Relaxed structures: Pt3ZnPbSb

The Pb and Sb atoms of Pt3ZnPbSb were arranged in different patterns on the sites that they share. All patterns used one cell of 24 atoms with 8 of these sites, and the atoms and the lattice relaxed.

Pt3ZnPbSb (Amm2), relaxed in PBEsol:
{"group": "Amm2", "cell": {"a": 5.497, "b": 11.819, "c": 7.156}, "sites": [["Pb", "4e", 0.5, 0.1676, 0.1728], ["Pt", "4c", 0.2471, 0, 0.9855], ["Pt", "8f", 0.2461, 0.1508, 0.507], ["Sb", "4d", 0, 0.1724, 0.833], ["Zn", "2a", 0, 0, 0.311], ["Zn", "2b", 0.5, 0, 0.678]]}

Pt3ZnPbSb (P21/m), relaxed in r2SCAN:
{"group": "P2_1/m", "cell": {"a": 6.954, "b": 5.525, "c": 6.963, "beta": 117.76}, "sites": [["Pb", "2e", 0.0054, 0.25, 0.3495], ["Pt", "2a", 0, 0, 0], ["Pt", "4f", 0.3675, 0.0005, 0.6715], ["Sb", "2e", 0.3288, 0.25, 0.995], ["Zn", "2e", 0.3138, 0.75, 0.3271]]}

Pt3ZnPbSb (P21/m), relaxed in PBEsol:
{"group": "P2_1/m", "cell": {"a": 6.871, "b": 5.493, "c": 6.892, "beta": 116.9}, "sites": [["Pb", "2e", 0.0048, 0.25, 0.3516], ["Pt", "2a", 0, 0, 0], ["Pt", "4f", 0.3711, 0.0005, 0.6685], ["Sb", "2e", 0.3316, 0.25, 0.9934], ["Zn", "2e", 0.3046, 0.75, 0.3207]]}

Pt3ZnPbSb (Cm), relaxed in PBEsol:
{"group": "Cm", "cell": {"a": 13.768, "b": 10.98, "c": 7.172, "beta": 121.15}, "sites": [["Pb", "2a", 0.0444, 0, 0.005], ["Pb", "2a", 0.1996, 0.5, 0.6438], ["Pb", "4b", 0.0454, 0.2541, 0.3348], ["Pt", "4b", 0.0221, 0.3737, 0.6603], ["Pt", "4b", 0.0324, 0.1244, 0.6528], ["Pt", "4b", 0.2239, 0.3754, 0.3237], ["Pt", "4b", 0.2338, 0.1257, 0.3522], ["Pt", "4b", 0.367, 0.3749, 0.9989], ["Pt", "4b", 0.3701, 0.1248, 0.9777], ["Sb", "2a", 0.0434, 0.5, 0.9972], ["Sb", "2a", 0.2046, 0, 0.6436], ["Sb", "4b", 0.2043, 0.2436, 0.9931], ["Zn", "2a", 0.3815, 0, 0.3092], ["Zn", "2a", 0.382, 0.5, 0.3219], ["Zn", "4b", 0.3732, 0.263, 0.6792]]}

Pt3ZnPbSb (P1), relaxed in PBEsol:
24
Lattice="0.0117 -7.1822 -0.0069 -5.888 3.5956 -5.4894 5.8883 -3.6063 -5.4967" pbc="T T T"
Zn -0.068 -4.917 -9.679
Pt -0.066 -7.109 -8.234
Pt 1.65 -3.663 -8.234
Pt -1.747 -3.511 -8.231
Pb 3.864 -9.527 -6.882
Sb 2.017 -5.967 -6.924
Sb -2.02 -5.891 -6.872
Sb -3.86 -2.364 -6.804
Zn 0.031 -2.189 -6.795
Pt 0.023 -7.01 -5.51
Pt 4.16 -7.029 -5.519
Pt 1.779 -3.712 -5.496
Pt -1.762 -3.577 -5.503
Pt -4.157 -0.001 -5.512
Pb 2.042 -8.411 -4.188
Zn -0.023 -4.841 -4.06
Sb 3.911 -4.783 -4.113
Pb -1.99 -1.134 -4.127
Pb -3.892 2.364 -4.064
Pt 0.108 -7.086 -2.75
Pt 1.866 -3.652 -2.737
Pt -1.767 -3.5 -2.738
Zn 0.069 -2.202 -1.459
Pt -0.005 0 -0.004
